Relaxed structures from a DFT study of a regular Hf-O bond near the interface of amorphous HfO2 on amorphous In3GaZn2O8

They can include metastable forms and reference structures, such as a clean host or a free molecule. Learned potentials proposed many of the starting structures, and made any amorphous part.

A reaction's end (Ga10H2Hf40In30O160Zn20), relaxed in r2SCAN:
262
Lattice="11 0 0 0 11 0 0 0 26.6804" pbc="T T T"
O 4.327 5.717 0.317
In 1.73 9.257 0.278
O 5.009 0.022 0.552
O 3.47 8.232 0.73
Ga 0.909 4.048 0.817
In 9.637 1.822 0.955
Zn 5.041 1.88 1.121
O 10.716 5.439 1.057
O 0.389 7.826 1.129
O 7.011 5.285 1.405
Zn 6.906 7.397 1.39
O 7.423 9.613 1.443
O 8.855 7.297 1.512
In 9.624 9.387 1.775
O 0.601 2.582 1.944
O 0.713 10.228 1.924
In 1.908 0.941 2.017
In 4.87 9.49 1.957
O 2.033 4.995 2.078
In 3.682 6.466 2.13
Zn 7.218 0.405 2.193
In 8.911 5.262 2.313
Ga 0.759 6.431 2.419
O 9.225 0.399 2.482
O 3.584 2.143 2.473
O 6.459 2.276 2.486
Zn 5.989 4.125 2.529
O 5.402 7.59 2.746
O 9.161 3.204 2.755
O 3.145 10.381 2.957
O 2.129 7.34 3.28
Zn 3.068 3.771 3.381
O 4.64 5.008 3.515
O 5.818 10.7 3.523
O 10.512 5.935 3.698
In 1.533 9.238 3.713
Zn 4.267 0.817 3.853
O 10.253 9.075 3.876
Zn 7.769 2.403 3.959
In 0.004 3.381 3.995
O 7.883 5.607 4.214
O 0.697 1.268 4.269
In 9.955 0.113 4.514
In 5.782 6.581 4.671
In 9.248 7.364 4.691
O 1.861 3.896 4.86
O 7.291 8.091 4.885
O 8.023 0.687 4.96
In 6.653 9.947 5.318
O 3.51 1.35 5.487
O 9.789 3.643 5.642
O 7.047 3.092 5.664
O 3.845 6.914 5.683
Ga 8.087 4.646 5.841
O 1.848 9.275 5.765
In 1.546 1.209 6.229
In 2.612 5.274 6.237
O 4.747 9.718 6.325
O 6.325 5.507 6.37
O 10.674 0.054 6.523
Ga 3.362 8.471 6.533
O 9.894 7.965 6.566
Ga 4.26 0.419 6.905
Zn 5.5 3.596 6.871
In 7.63 1.437 6.963
Zn 0.326 9.187 6.987
O 7.456 10.361 7.211
O 5.567 1.582 7.42
O 8.829 5.331 7.427
O 3.828 4.24 7.514
O 1.009 5.551 7.476
In 10.573 3.993 7.667
O 2.728 0.318 7.894
O 0.854 2.279 7.931
Ga 9.144 7.065 7.944
O 9.077 2.335 8.091
Zn 6.367 6.067 8.177
O 2.855 8.102 8.277
In 10.32 0.588 8.563
O 6.337 4.088 8.808
O 7.536 7.562 8.756
O 0.503 9.769 8.87
Zn 1.466 6.737 8.976
In 7.027 9.686 9.1
O 10.412 7.031 9.29
Zn 5.415 1.323 9.427
Zn 2.132 1.956 9.36
In 2.641 9.819 9.515
In 4.314 4.47 9.566
O 4.966 10.389 9.593
O 7.284 1.201 9.71
O 9.056 10.034 9.735
In 8.016 3.36 9.759
O 10.042 4.253 9.8
O 5.272 6.438 9.822
O 3.986 2.452 9.895
O 2.645 5.655 10.238
Ga 10.513 8.805 10.261
O 10.436 1.209 10.521
O 2.313 0.469 10.743
O 1.336 8.017 10.719
Ga 9.8 5.917 10.784
In 7.008 7.072 11.005
In 3.752 7.217 11.084
O 1.652 2.977 11.196
O 8.004 5.268 11.173
O 6.642 9.103 11.173
In 8.535 0.569 11.254
O 9.166 7.671 11.338
In 10.605 3.043 11.589
O 3.542 9.17 11.604
Ga 5.146 10.142 11.565
O 8.495 2.699 11.773
Zn 0.767 0.396 11.857
In 3.558 1.933 11.94
O 4.051 4.088 12.095
In 2.026 4.806 12.116
O 10.808 9.702 12.085
O 5.431 0.902 12.233
O 10.864 5.25 12.188
O 5.381 6.779 12.534
In 1.343 8.354 12.797
Zn 8.056 4.224 12.907
O 8.071 10.71 13.048
In 9.13 8.807 13.107
O 10.812 1.523 13.157
O 2.579 6.602 13.211
Ga 4.983 5.118 13.26
O 2.598 1.009 13.575
O 5.204 9.869 13.685
O 6.395 4.104 13.788
O 10.705 7.513 13.89
O 1.224 3.944 13.969
Zn 5.862 8.059 13.977
O 7.714 7.705 14.061
Hf 6.358 0.434 14.221
Zn 3.376 10.383 14.34
O 9.185 4.62 14.428
Hf 10.968 5.597 14.392
Zn 9.763 0.743 14.672
Hf 1.172 2.046 14.701
O 2.233 8.785 14.69
O 4.318 5.307 15.002
O 5.19 1.94 15.085
Hf 3.135 6.994 15.346
O 8.074 0.437 15.405
O 0.47 10.97 15.386
Zn 8.285 6.715 15.552
O 10.413 2.454 15.667
O 4.892 7.986 15.666
Hf 5.817 3.897 15.761
O 1.48 5.933 15.851
O 2.445 2.4 16.241
O 5.848 10.788 16.189
O 9.988 5.961 16.284
O 3.105 10.745 16.291
O 7.477 2.804 16.381
O 6.968 5.442 16.375
Hf 9.236 3.881 16.458
Hf 1.354 9.758 16.661
Hf 4.341 1.222 16.858
O 7.636 7.946 17.038
Hf 5.811 8.95 17.195
Hf 7.791 0.923 17.329
O 4.665 3.401 17.335
O 2.519 7.851 17.307
O 10.8 8.306 17.361
O 0.118 4.117 17.621
Hf 0.63 6.431 17.667
O 9.488 10.694 17.662
Hf 2.008 3.325 17.931
O 5.96 1.29 18.342
O 9.236 2.083 18.264
O 8.59 4.637 18.267
Hf 7.057 6.041 18.333
Hf 9.041 8.82 18.323
O 5.293 7.417 18.421
O 4.484 9.92 18.525
O 7.224 10.027 18.502
O 1.296 10.666 18.477
O 3.366 1.889 18.681
O 2.168 5.206 18.712
O 0.895 2.126 19.123
Hf 10.487 0.566 19.24
O 5.906 4.873 19.306
Hf 3.547 8.165 19.307
Hf 5.254 3.026 19.442
Hf 10.032 3.674 19.462
O 10.654 5.886 19.512
O 8.343 7.194 19.476
O 1.439 7.737 19.721
O 10 9.486 20.001
Hf 5.906 10.705 20.028
Hf 2.514 0.671 20.088
O 6.839 2.591 20.538
Hf 1.493 5.793 20.631
O 3.576 6.62 20.625
O 4.541 1.049 20.736
O 9.843 1.937 20.719
O 2.747 9.7 20.718
O 8.783 4.52 20.838
O 0.65 0.177 21.005
O 0.514 3.984 21.024
O 5.15 9.07 20.954
O 4.211 3.681 21.096
Hf 9.284 6.39 21.131
Hf 0.707 9.089 21.196
O 7.418 10.784 21.287
O 2.302 1.906 21.724
O 0.082 6.986 21.893
O 8.052 7.702 22.032
Hf 0.324 2.148 22.1
Hf 7.478 3.573 22.085
Hf 4.326 5.458 22.122
O 6.333 5.29 22.239
O 2.232 5.636 22.521
Hf 3.947 9.137 22.594
Hf 8.215 9.631 22.594
Hf 4.151 2.137 22.651
O 1.993 8.554 22.796
O 10.242 9.421 22.799
O 4.195 0.035 23.123
O 6.185 2.381 23.265
O 8.908 2.614 23.299
O 8.633 5.37 23.254
O 4.832 7.317 23.257
O 4.046 4.059 23.598
Hf 6.998 6.793 23.6
O 0.615 0.679 23.726
O 0.446 3.26 23.832
Hf 1.347 6.885 23.817
O 6.984 8.889 24.019
O 8.622 10.914 24.252
O 3.217 1.844 24.56
Hf 9.711 4.188 24.591
Hf 7.524 1.69 24.681
Hf 10.526 10.236 24.697
O 10.885 5.942 24.841
O 3.762 9.181 24.852
O 6.115 0.237 24.981
O 5.84 5.808 25.041
O 2.802 6.281 25.03
O 0.629 8.504 25.231
Hf 4.119 0.115 25.279
Hf 1.169 1.899 25.274
O 8.235 7.119 25.269
O 7.982 3.458 25.512
Hf 3.827 4.303 25.563
H 8.238 6.188 25.61
Hf 4.475 7.361 25.631
Hf 7.314 9.867 26.019
O 10.845 0.593 26.193
O 10.611 3.152 26.245
H 9.101 5.319 26.218
O 9.353 9.231 26.238
O 2.178 3.492 26.3
Zn 6.642 4.543 26.347
O 5.223 3.115 26.355
Hf 10.076 7.079 26.378
O 2.377 0.306 26.511
O 6.022 8.322 26.529
O 7.936 0.924 26.655

A reaction's end (Ga10H2Hf40In30O160Zn20), relaxed in r2SCAN:
262
Lattice="11 0 0 0 11 0 0 0 26.6804" pbc="T T T"
O 4.335 5.765 0.321
In 1.708 9.248 0.254
O 5.079 0.024 0.504
H 8.143 3.241 0.461
Ga 0.803 4.062 0.735
O 3.467 8.275 0.717
In 9.704 1.721 0.926
O 10.473 5.367 0.914
Zn 5.066 1.873 1.095
O 0.398 7.769 1.116
H 7.954 3.077 1.171
O 6.998 5.324 1.428
Zn 6.895 7.395 1.423
O 7.417 9.676 1.468
O 8.844 7.337 1.583
In 9.601 9.368 1.798
O 0.561 2.565 1.869
In 4.859 9.512 1.943
O 0.684 10.214 1.893
In 1.898 0.947 1.958
O 1.916 5.035 1.974
In 3.649 6.516 2.105
Zn 7.212 0.404 2.346
O 3.567 2.162 2.425
Zn 5.895 4.124 2.416
In 8.874 5.254 2.38
Ga 0.724 6.448 2.405
O 9.218 0.4 2.482
O 6.428 2.278 2.538
O 5.376 7.619 2.758
O 9.192 3.222 2.928
O 3.118 10.41 2.925
Zn 3.017 3.807 3.289
O 2.107 7.342 3.284
O 4.59 5.027 3.453
O 5.764 10.702 3.55
O 10.501 5.951 3.677
In 1.524 9.25 3.7
Zn 4.225 0.855 3.841
O 10.254 9.1 3.894
Zn 7.743 2.462 4.014
In 10.993 3.405 4.052
O 0.674 1.298 4.28
O 7.882 5.633 4.271
In 9.936 0.139 4.523
In 5.766 6.582 4.663
In 9.23 7.388 4.687
O 1.864 3.963 4.795
O 7.273 8.11 4.864
O 7.991 0.692 4.953
In 6.624 9.948 5.338
O 3.482 1.351 5.491
O 7.054 3.107 5.725
O 9.803 3.714 5.717
O 3.828 6.921 5.667
O 1.835 9.302 5.755
Ga 8.084 4.669 5.899
In 1.525 1.166 6.242
In 2.606 5.279 6.232
O 4.729 9.719 6.334
O 6.297 5.524 6.377
O 10.646 0.044 6.526
Ga 3.344 8.475 6.523
O 9.886 7.942 6.57
Ga 4.242 0.422 6.905
Zn 5.487 3.598 6.889
In 7.618 1.428 6.988
Zn 0.311 9.176 6.983
O 7.452 10.355 7.217
O 5.552 1.574 7.423
O 3.81 4.237 7.513
O 8.777 5.328 7.513
O 1.008 5.552 7.48
In 10.574 3.999 7.707
O 2.715 0.304 7.897
O 0.844 2.266 7.933
Ga 9.127 7.071 7.963
O 9.07 2.327 8.109
Zn 6.359 6.068 8.189
O 2.837 8.099 8.261
In 10.311 0.583 8.572
O 6.319 4.08 8.816
O 7.518 7.576 8.766
O 0.491 9.764 8.863
Zn 1.465 6.737 8.978
In 7.014 9.691 9.111
O 10.407 7.029 9.296
Zn 5.401 1.312 9.432
Zn 2.122 1.943 9.361
In 2.632 9.801 9.519
In 4.301 4.466 9.569
O 4.951 10.379 9.602
O 7.271 1.183 9.707
O 9.05 10.029 9.738
In 8.007 3.363 9.76
O 10.045 4.245 9.818
O 5.264 6.433 9.833
O 3.974 2.446 9.89
O 2.638 5.653 10.239
Ga 10.507 8.802 10.261
O 10.429 1.203 10.527
O 2.309 0.456 10.739
O 1.339 8.024 10.706
Ga 9.796 5.914 10.79
In 7.004 7.071 11.01
In 3.75 7.203 11.107
O 1.646 2.963 11.197
O 7.999 5.263 11.169
O 6.637 9.1 11.181
In 8.527 0.563 11.255
O 9.159 7.665 11.341
In 10.598 3.034 11.602
O 3.534 9.16 11.616
Ga 5.138 10.132 11.574
O 8.483 2.691 11.769
Zn 0.764 0.386 11.852
In 3.554 1.924 11.935
O 4.053 4.08 12.086
In 2.024 4.794 12.111
O 10.806 9.694 12.079
O 5.428 0.896 12.233
O 10.865 5.247 12.187
O 5.386 6.77 12.543
In 1.348 8.354 12.788
Zn 8.047 4.218 12.903
O 8.072 10.7 13.05
In 9.133 8.799 13.11
O 10.81 1.506 13.155
O 2.581 6.594 13.193
Ga 4.981 5.108 13.258
O 2.601 0.99 13.566
O 5.209 9.858 13.678
O 6.393 4.098 13.794
O 10.714 7.512 13.882
O 1.224 3.929 13.961
Zn 5.871 8.05 13.985
O 7.721 7.691 14.062
Hf 6.359 0.429 14.216
Zn 3.38 10.367 14.332
O 9.198 4.596 14.409
Hf 10.976 5.596 14.383
Zn 9.774 0.713 14.677
Hf 1.177 2.032 14.687
O 2.241 8.772 14.68
O 4.31 5.296 14.995
O 5.192 1.934 15.088
Hf 3.139 6.99 15.345
O 8.073 0.446 15.398
O 0.477 10.938 15.375
Zn 8.286 6.708 15.561
O 10.428 2.422 15.661
O 4.897 7.978 15.67
Hf 5.809 3.9 15.766
O 1.49 5.915 15.836
O 2.461 2.375 16.22
O 5.853 10.768 16.175
O 9.999 5.957 16.257
O 3.114 10.72 16.284
O 7.474 2.811 16.372
Hf 9.252 3.861 16.423
O 6.937 5.458 16.374
Hf 1.364 9.734 16.658
Hf 4.335 1.207 16.842
O 7.641 7.951 17.034
Hf 5.814 8.942 17.196
Hf 7.785 0.925 17.318
O 4.644 3.417 17.343
O 2.514 7.828 17.288
O 10.806 8.293 17.366
O 0.144 4.114 17.582
O 9.479 10.687 17.647
Hf 0.653 6.423 17.659
Hf 2.027 3.32 17.902
O 9.247 2.087 18.221
O 8.623 4.651 18.206
O 5.938 1.281 18.308
Hf 7.073 6.024 18.34
Hf 9.043 8.81 18.318
O 5.309 7.392 18.423
O 4.492 9.905 18.52
O 7.226 10.033 18.517
O 1.293 10.668 18.464
O 3.361 1.88 18.67
O 2.195 5.184 18.715
O 0.897 2.136 19.109
Hf 10.489 0.564 19.208
O 5.974 4.824 19.342
Hf 5.232 3.006 19.432
Hf 10.053 3.678 19.415
Hf 3.599 8.146 19.35
O 10.684 5.868 19.494
O 8.351 7.19 19.472
O 1.484 7.71 19.725
O 10.008 9.48 19.987
Hf 5.904 10.709 20.03
Hf 2.5 0.673 20.083
O 6.834 2.446 20.475
Hf 1.532 5.769 20.636
O 4.518 1.045 20.72
O 9.819 1.935 20.671
O 8.719 4.501 20.72
O 3.623 6.586 20.655
O 2.719 9.702 20.72
O 5.094 9.049 20.907
O 0.631 0.179 20.992
O 0.483 3.984 21.028
O 4.276 3.693 21.13
Hf 9.303 6.344 21.122
Hf 0.706 9.066 21.172
O 7.342 10.67 21.375
O 2.29 1.92 21.709
O 0.111 6.967 21.871
Hf 7.496 3.472 21.973
Hf 0.292 2.131 22.065
O 8.017 7.598 22.063
Hf 4.4 5.494 22.212
O 6.416 5.188 22.379
O 2.264 5.622 22.533
Hf 4.144 2.15 22.637
Hf 3.905 9.134 22.574
Hf 8.215 9.508 22.629
O 1.962 8.554 22.809
O 10.234 9.366 22.773
O 4.18 0.034 23.105
O 8.88 5.381 23.063
O 6.197 2.317 23.2
O 8.96 2.576 23.202
O 4.796 7.37 23.257
O 4.055 4.048 23.628
O 0.608 0.66 23.705
O 0.463 3.246 23.792
Hf 7.265 6.58 23.784
Hf 1.348 6.858 23.815
O 7.284 8.64 24.244
O 8.643 10.893 24.193
Hf 9.74 4.19 24.493
Hf 7.554 1.664 24.605
O 3.221 1.839 24.561
Hf 10.523 10.22 24.656
O 3.741 9.202 24.845
O 6.141 0.176 24.893
O 10.928 5.894 24.902
O 5.745 5.814 24.982
O 2.803 6.303 25.043
Hf 4.134 0.117 25.25
Hf 1.184 1.89 25.241
O 0.591 8.484 25.228
O 7.951 3.556 25.281
O 8.388 6.266 25.493
Hf 3.848 4.326 25.598
Hf 4.484 7.393 25.582
Hf 7.297 9.891 26.061
O 10.882 0.529 26.175
O 10.559 3.1 26.16
O 9.296 9.138 26.204
O 2.144 3.52 26.264
Zn 6.76 4.741 26.278
O 5.278 3.2 26.419
Hf 10.02 7.093 26.353
O 2.402 0.304 26.507
O 7.991 0.921 26.541
O 6.037 8.301 26.557

A reaction's end (Ga10H2Hf40In30O160Zn20), relaxed in r2SCAN:
262
Lattice="11 0 0 0 11 0 0 0 26.6804" pbc="T T T"
O 4.337 5.731 0.325
In 1.727 9.227 0.269
O 5.132 10.934 0.489
O 3.519 8.26 0.72
Ga 0.921 4.04 0.81
In 9.648 1.812 0.953
Zn 5.131 1.82 1.073
O 10.724 5.421 1.084
O 0.351 7.811 1.103
O 7.015 5.269 1.424
O 8.832 7.279 1.542
Zn 6.897 7.402 1.516
O 7.396 9.64 1.484
In 9.641 9.362 1.746
O 0.624 2.571 1.942
O 0.735 10.212 1.915
In 1.933 0.933 1.97
In 4.861 9.508 2.002
O 2.042 4.995 2.075
In 3.683 6.461 2.132
In 8.915 5.238 2.331
Zn 7.255 0.369 2.364
O 3.628 2.127 2.422
Ga 0.754 6.433 2.412
O 9.256 0.375 2.469
O 6.469 2.237 2.509
Zn 5.968 4.081 2.485
O 9.178 3.182 2.761
O 5.378 7.6 2.785
O 3.151 10.4 2.964
O 2.129 7.361 3.244
Zn 3.08 3.751 3.344
O 4.651 4.992 3.5
O 5.794 10.687 3.582
O 10.521 5.932 3.706
In 1.533 9.251 3.712
Zn 4.264 0.853 3.858
O 10.256 9.066 3.866
Zn 7.788 2.431 3.977
In 0.023 3.362 3.998
O 7.889 5.591 4.227
O 0.699 1.254 4.277
In 9.961 0.097 4.512
In 5.779 6.549 4.683
In 9.254 7.356 4.687
O 1.885 3.88 4.837
O 8.021 0.67 4.939
O 7.289 8.07 4.875
In 6.648 9.914 5.354
O 3.509 1.341 5.503
O 9.794 3.631 5.639
O 7.054 3.082 5.677
O 3.836 6.895 5.676
O 1.849 9.267 5.764
Ga 8.093 4.638 5.854
In 1.544 1.184 6.236
In 2.613 5.246 6.235
O 6.325 5.492 6.383
O 4.747 9.694 6.353
O 10.667 0.037 6.525
Ga 3.357 8.45 6.535
O 9.89 7.955 6.566
Ga 4.26 0.402 6.916
Zn 5.503 3.577 6.888
In 7.636 1.421 6.955
Zn 0.325 9.172 6.988
O 7.476 10.347 7.218
O 5.574 1.561 7.421
O 8.832 5.319 7.435
O 3.829 4.227 7.52
O 1.008 5.533 7.469
In 10.574 3.977 7.67
O 2.724 0.3 7.898
O 0.852 2.264 7.93
Ga 9.14 7.057 7.945
O 9.075 2.323 8.088
Zn 6.362 6.055 8.189
O 2.844 8.086 8.275
In 10.316 0.574 8.566
O 6.333 4.073 8.815
O 7.531 7.554 8.755
O 0.5 9.757 8.869
Zn 1.462 6.721 8.972
In 7.027 9.68 9.109
O 10.411 7.019 9.288
Zn 5.419 1.313 9.434
Zn 2.129 1.942 9.361
In 2.637 9.802 9.519
In 4.31 4.458 9.575
O 4.97 10.378 9.592
O 7.287 1.184 9.713
O 9.057 10.024 9.738
In 8.015 3.346 9.759
O 10.039 4.241 9.799
O 5.268 6.427 9.828
O 3.984 2.438 9.892
O 2.639 5.645 10.235
Ga 10.511 8.794 10.261
O 10.434 1.203 10.519
O 2.309 0.457 10.741
O 1.332 8.009 10.716
Ga 9.795 5.907 10.782
In 7.003 7.063 11.011
In 3.744 7.204 11.091
O 1.65 2.967 11.193
O 7.999 5.258 11.169
O 6.644 9.095 11.179
In 8.539 0.559 11.261
O 9.162 7.66 11.335
In 10.602 3.035 11.592
O 3.539 9.161 11.594
Ga 5.145 10.132 11.567
O 8.49 2.689 11.774
Zn 0.765 0.387 11.857
In 3.553 1.924 11.938
O 4.051 4.082 12.085
In 2.022 4.796 12.115
O 10.801 9.695 12.08
O 5.428 0.897 12.228
O 10.861 5.242 12.183
O 5.378 6.773 12.535
In 1.336 8.348 12.792
Zn 8.047 4.214 12.905
In 9.124 8.797 13.104
O 8.072 10.702 13.055
O 10.804 1.513 13.152
O 2.577 6.596 13.199
Ga 4.976 5.113 13.258
O 2.59 0.999 13.568
O 5.198 9.863 13.673
O 6.389 4.103 13.792
O 10.7 7.507 13.882
O 1.217 3.935 13.964
Zn 5.857 8.055 13.979
O 7.709 7.695 14.057
Hf 6.347 0.435 14.219
Zn 3.369 10.373 14.333
O 9.184 4.606 14.42
Hf 10.963 5.592 14.387
Zn 9.753 0.731 14.667
Hf 1.163 2.036 14.696
O 2.227 8.778 14.68
O 4.305 5.304 14.995
O 5.182 1.942 15.084
Hf 3.127 6.995 15.344
O 8.06 0.455 15.402
O 0.457 10.956 15.375
Zn 8.276 6.717 15.558
O 10.41 2.442 15.663
O 4.884 7.985 15.664
Hf 5.804 3.905 15.764
O 1.475 5.929 15.844
O 2.438 2.392 16.231
O 5.832 10.778 16.172
O 9.982 5.963 16.269
O 3.091 10.739 16.279
O 7.465 2.817 16.382
Hf 9.236 3.876 16.447
O 6.94 5.459 16.375
Hf 1.341 9.757 16.663
Hf 4.322 1.216 16.846
O 7.632 7.954 17.038
Hf 5.804 8.95 17.192
Hf 7.782 0.936 17.325
O 4.636 3.414 17.332
O 2.503 7.852 17.297
O 10.788 8.309 17.36
O 0.118 4.126 17.603
Hf 0.624 6.434 17.662
O 9.475 10.704 17.657
Hf 2.008 3.333 17.917
O 9.232 2.099 18.246
O 8.595 4.655 18.241
O 5.937 1.292 18.317
Hf 7.056 6.045 18.337
Hf 9.032 8.827 18.327
O 5.286 7.417 18.418
O 4.476 9.927 18.507
O 7.216 10.04 18.502
O 1.279 10.685 18.468
O 3.351 1.889 18.671
O 2.161 5.21 18.712
O 0.886 2.149 19.121
Hf 10.475 0.582 19.231
O 5.918 4.862 19.31
Hf 3.548 8.175 19.312
Hf 5.231 3.025 19.424
Hf 10.035 3.695 19.446
O 10.653 5.894 19.507
O 8.338 7.203 19.48
O 1.439 7.749 19.722
O 9.996 9.502 19.994
Hf 5.895 10.722 20.018
Hf 2.492 0.687 20.088
O 6.83 2.538 20.489
Hf 1.489 5.807 20.631
O 3.574 6.619 20.621
O 4.518 1.057 20.725
O 9.819 1.958 20.704
O 2.727 9.717 20.708
O 8.751 4.54 20.787
O 5.122 9.07 20.912
O 0.627 0.196 21.004
O 0.486 4.005 21.037
O 4.207 3.685 21.085
Hf 9.279 6.397 21.149
Hf 0.69 9.102 21.194
O 7.369 10.768 21.321
O 2.277 1.922 21.725
O 0.082 7.01 21.885
Hf 7.483 3.536 22.013
O 8.016 7.707 22.029
Hf 0.29 2.161 22.102
Hf 4.325 5.463 22.127
O 6.34 5.243 22.247
O 2.231 5.657 22.523
Hf 4.133 2.147 22.635
Hf 3.948 9.129 22.57
Hf 8.178 9.627 22.634
O 1.994 8.574 22.789
O 10.213 9.423 22.809
O 4.173 0.031 23.103
O 6.178 2.392 23.216
O 8.694 5.424 23.187
O 4.849 7.313 23.208
O 8.913 2.627 23.257
O 4.023 4.055 23.592
Hf 7.021 6.734 23.586
O 0.575 0.692 23.729
O 0.444 3.274 23.835
Hf 1.357 6.918 23.819
O 6.986 8.866 24.073
O 8.597 10.94 24.263
O 3.203 1.837 24.547
Hf 7.521 1.739 24.64
Hf 9.713 4.232 24.581
Hf 10.496 10.238 24.712
O 10.871 5.983 24.81
O 3.804 9.17 24.832
O 6.094 0.303 24.93
O 5.763 5.782 25
O 2.81 6.316 25.035
Hf 4.112 0.112 25.24
O 0.636 8.545 25.218
Hf 1.163 1.911 25.259
O 8.163 6.962 25.327
O 7.96 3.521 25.434
Hf 3.868 4.308 25.566
Hf 4.489 7.367 25.631
H 7.474 7.457 25.837
Hf 7.254 9.993 26.075
O 10.873 0.575 26.214
O 10.615 3.139 26.237
H 9.216 5.24 26.221
O 9.273 9.212 26.229
O 2.192 3.506 26.284
Zn 6.704 4.643 26.317
O 5.26 3.131 26.368
Hf 10.001 6.994 26.375
O 2.425 0.289 26.527
O 6.169 8.203 26.5
O 7.938 0.981 26.627
